Relaxed structures: P6/mmm YSi2(10-10) on I4/mcm Fe2B(101)

4 cells of YSi2(10-10) on 4 of Fe2B(101), with [1-210] along [1-1-1]; the film is strained by +2.6% and +1.2% in the plane and −2.0% along its normal. The learned potential PET-MAD placed the film on the substrate, for up to three pairs of terminations. DFT then relaxed up to 6 Å on each side of the interface, with the rest of the substrate held and the rest of the film rigid, and the same atoms of each slab alone.

The interface (28 B, 56 Fe, 32 Si and 16 Y atoms), relaxed in r2SCAN+rVV10:
132
Lattice="4.168 0 0 0.1164 16.1121 0 0 0 38.4" pbc="T T F"
Fe 1.745 3.475 7.105
Fe 2.816 7.503 7.105
Fe 3.887 11.531 7.105
Fe 0.79 15.559 7.105
B 1.723 1.325 7.374
B 2.794 5.353 7.374
B 3.865 9.381 7.374
B 0.768 13.409 7.374
Fe 3.807 1.857 7.644
Fe 0.71 5.885 7.644
Fe 1.781 9.913 7.644
Fe 2.852 13.941 7.644
Fe 3.807 3.998 8.729
Fe 0.71 8.025 8.729
Fe 1.781 12.053 8.729
Fe 2.852 16.081 8.729
B 0.652 0.501 8.999
B 1.723 4.529 8.999
B 2.794 8.557 8.999
B 3.865 12.585 8.999
Fe 1.701 2.379 9.268
Fe 2.772 6.407 9.268
Fe 3.844 10.435 9.268
Fe 0.747 14.463 9.268
Fe 3.771 1.828 10.354
Fe 0.673 5.856 10.354
Fe 1.745 9.884 10.354
Fe 2.816 13.912 10.354
B 0.652 3.706 10.623
B 1.723 7.734 10.623
B 2.794 11.762 10.623
B 3.865 15.79 10.623
Fe 1.665 0.209 10.893
Fe 2.736 4.238 10.893
Fe 3.807 8.266 10.893
Fe 0.71 12.294 10.893
Fe 1.665 2.35 11.978
Fe 2.736 6.378 11.978
Fe 3.807 10.406 11.978
Fe 0.71 14.434 11.978
B 3.749 2.882 12.248
B 0.652 6.91 12.248
B 1.723 10.938 12.248
B 2.794 14.966 12.248
Fe 3.736 0.716 12.508
Fe 0.645 4.746 12.498
Fe 1.72 8.783 12.509
Fe 2.785 12.809 12.518
Fe 1.627 0.205 13.625
Fe 2.708 4.235 13.594
Fe 3.79 8.276 13.602
Fe 0.684 12.298 13.627
B 2.731 2.093 13.788
B 3.81 6.123 13.786
B 0.708 10.154 13.825
B 1.767 14.181 13.829
Fe 1.71 6.617 14.142
Fe 0.623 2.571 14.155
Fe 2.78 10.656 14.174
Fe 3.833 14.672 14.185
Fe 3.623 0.715 15.205
Fe 0.566 4.734 15.156
Fe 1.669 8.777 15.198
Fe 2.701 12.808 15.228
B 2.619 5.219 15.522
B 1.495 1.199 15.585
B 3.728 9.278 15.568
B 0.58 13.304 15.601
Fe 2.641 3.061 15.711
Fe 3.776 7.109 15.7
Fe 0.674 11.15 15.771
Fe 1.677 15.167 15.778
Fe 1.704 6.606 16.924
Fe 0.526 2.612 16.982
B 1.635 4.492 17.015
Fe 2.785 10.667 17.024
B 0.493 0.487 17.09
B 2.789 8.535 17.056
B 3.804 12.569 17.089
Fe 3.765 14.705 17.068
Fe 2.552 0.95 17.346
Fe 3.742 4.931 17.285
Fe 0.744 9.008 17.354
Fe 1.713 13.041 17.384
Si 3.854 7.075 18.151
Si 2.575 3.079 18.254
Si 0.825 11.105 18.355
Si 1.714 15.167 18.39
Y 3.623 13.185 19.828
Y 3.879 0.969 19.852
Y 3.238 9.216 19.894
Y 3.578 5.098 20.137
Si 1.639 3.037 20.677
Si 1.358 7.159 20.848
Si 1.337 11.188 20.853
Si 1.681 15.144 20.898
Si 3.622 3.014 22.101
Si 3.477 7.191 22.106
Si 3.478 11.188 22.077
Si 3.728 15.146 22.064
Y 1.507 1.053 23.231
Y 1.406 9.168 23.238
Y 1.506 13.168 23.233
Y 1.481 5.091 23.262
Si 3.529 3.098 24.372
Si 3.558 7.125 24.372
Si 3.588 11.153 24.372
Si 3.617 15.182 24.372
Si 1.444 3.092 25.486
Si 1.473 7.12 25.486
Si 1.502 11.148 25.486
Si 1.531 15.176 25.486
Y 3.509 1.081 26.605
Y 3.538 5.109 26.605
Y 3.567 9.137 26.605
Y 3.597 13.165 26.605
Si 1.441 3.094 27.798
Si 1.47 7.122 27.798
Si 1.499 11.15 27.798
Si 1.528 15.178 27.798
Si 3.528 3.099 28.95
Si 3.557 7.127 28.95
Si 3.586 11.155 28.95
Si 3.616 15.183 28.95
Y 1.425 1.08 30.158
Y 1.454 5.108 30.158
Y 1.483 9.136 30.158
Y 1.512 13.164 30.158
Si 3.519 3.091 31.223
Si 3.548 7.119 31.223
Si 3.577 11.147 31.223
Si 3.607 15.175 31.223

The strained slab of P6/mmm YSi2(10-10) alone (32 Si and 16 Y atoms), relaxed in r2SCAN+rVV10:
48
Lattice="4.168 0 0 0.1164 16.1121 0 0 0 25.6" pbc="T T F"
Si 1.423 3.115 6.578
Si 1.452 7.144 6.578
Si 1.481 11.171 6.578
Si 1.51 15.2 6.578
Y 3.493 1.102 7.662
Y 3.522 5.13 7.662
Y 3.551 9.158 7.662
Y 3.58 13.186 7.662
Si 1.423 3.116 8.839
Si 1.452 7.144 8.839
Si 1.481 11.172 8.839
Si 1.51 15.2 8.839
Si 3.507 3.115 9.96
Si 3.536 7.143 9.96
Si 3.565 11.171 9.96
Si 3.594 15.199 9.96
Y 1.408 1.102 11.138
Y 1.437 5.13 11.138
Y 1.466 9.158 11.138
Y 1.495 13.186 11.138
Si 3.509 3.119 12.246
Si 3.538 7.147 12.246
Si 3.567 11.175 12.246
Si 3.596 15.203 12.246
Si 1.424 3.113 13.36
Si 1.453 7.141 13.36
Si 1.482 11.169 13.36
Si 1.511 15.197 13.36
Y 3.489 1.102 14.479
Y 3.518 5.13 14.479
Y 3.547 9.158 14.479
Y 3.576 13.186 14.479
Si 1.42 3.115 15.672
Si 1.449 7.143 15.672
Si 1.478 11.171 15.672
Si 1.508 15.199 15.672
Si 3.508 3.12 16.824
Si 3.537 7.148 16.824
Si 3.566 11.176 16.824
Si 3.595 15.204 16.824
Y 1.404 1.101 18.032
Y 1.433 5.129 18.032
Y 1.463 9.157 18.032
Y 1.492 13.185 18.032
Si 3.499 3.112 19.097
Si 3.528 7.14 19.097
Si 3.557 11.168 19.097
Si 3.586 15.196 19.097
